Relaxed structures: Si0.09375Ge0.90625/Si0.3125Ge0.6875 on Si0.75Ge0.25(001)

Each layer is strained to the substrate's lattice, and an alloy is one quasirandom cell.

A superlattice of the two layers (Ge76Si20), relaxed in r2SCAN:
96
Lattice="7.7584 0 0 0 7.7584 0 0 0 34.1168" pbc="T T T"
Ge 3.858 0.029 0.722
Ge 3.879 3.849 0.688
Ge 0 3.872 0.723
Si 0.021 0.009 0.757
Si 1.922 0.006 2.121
Ge 5.838 0.032 2.144
Ge 1.947 3.875 2.14
Ge 5.811 3.846 2.157
Ge 1.938 1.909 3.55
Ge 1.94 5.851 3.542
Si 5.819 1.935 3.571
Ge 5.816 5.821 3.564
Ge 3.901 1.932 4.977
Ge 7.735 1.937 4.978
Ge 0.004 5.822 4.996
Ge 3.874 5.826 4.998
Ge 3.883 0.004 6.438
Ge 7.755 0.004 6.434
Ge 0 3.875 6.429
Ge 3.879 3.875 6.433
Ge 1.939 0.004 7.872
Ge 5.819 0 7.876
Ge 1.935 3.875 7.878
Ge 5.823 3.879 7.882
Ge 1.936 1.936 9.32
Ge 5.823 1.932 9.324
Ge 1.936 5.822 9.319
Ge 5.823 5.827 9.323
Ge 0.003 1.909 10.774
Ge 3.878 1.935 10.756
Ge 3.881 5.823 10.76
Ge 7.757 5.85 10.778
Si 0.021 0.003 12.201
Ge 3.858 0.003 12.212
Ge 3.886 3.876 12.193
Ge 7.752 3.877 12.182
Si 1.908 0 13.586
Ge 5.853 0.026 13.611
Ge 1.933 3.88 13.611
Ge 5.826 3.851 13.645
Ge 1.927 1.907 15.009
Si 5.832 1.926 15.043
Ge 5.838 5.829 15.047
Ge 1.92 5.852 15.013
Ge 3.897 1.925 16.42
Ge 3.87 5.833 16.442
Ge 7.741 1.93 16.469
Ge 0.01 5.828 16.509
Si 0.021 0.014 17.896
Ge 3.855 0.007 17.891
Si 0.003 3.864 17.864
Ge 3.877 3.872 17.858
Si 1.915 0.016 19.273
Ge 5.843 0.007 19.282
Ge 1.91 3.864 19.276
Ge 5.849 3.872 19.276
Ge 1.954 1.909 20.718
Ge 5.802 1.937 20.739
Ge 1.926 5.849 20.67
Ge 5.832 5.821 20.711
Si 3.874 1.936 22.128
Ge 0.012 5.849 22.15
Ge 3.867 5.821 22.118
Ge 0.003 1.91 22.167
Ge 3.873 0.026 23.543
Ge 3.868 3.852 23.539
Ge 0.009 3.889 23.564
Si 0.006 7.749 23.568
Ge 1.913 0.003 24.99
Ge 1.94 3.876 25.013
Ge 5.816 3.904 24.988
Ge 5.844 7.734 24.963
Si 1.904 1.936 26.391
Ge 5.858 1.931 26.397
Si 1.956 5.823 26.386
Si 5.802 5.828 26.39
Si 3.875 5.828 27.73
Si 0.032 1.936 27.803
Ge 3.849 1.932 27.753
Ge 0.004 5.822 27.779
Ge 3.877 3.912 29.146
Si 0.03 0.022 29.171
Si 0.005 3.856 29.152
Ge 3.848 7.726 29.167
Ge 5.843 0.006 30.55
Ge 1.912 3.881 30.568
Ge 5.849 3.873 30.566
Si 1.916 7.756 30.562
Ge 1.96 1.908 31.986
Ge 5.797 1.929 32.017
Ge 5.838 5.83 31.992
Ge 1.92 5.85 31.981
Ge 0.009 1.903 33.434
Si 3.869 1.928 33.404
Ge 3.878 5.829 33.404
Ge 0.001 5.857 33.457
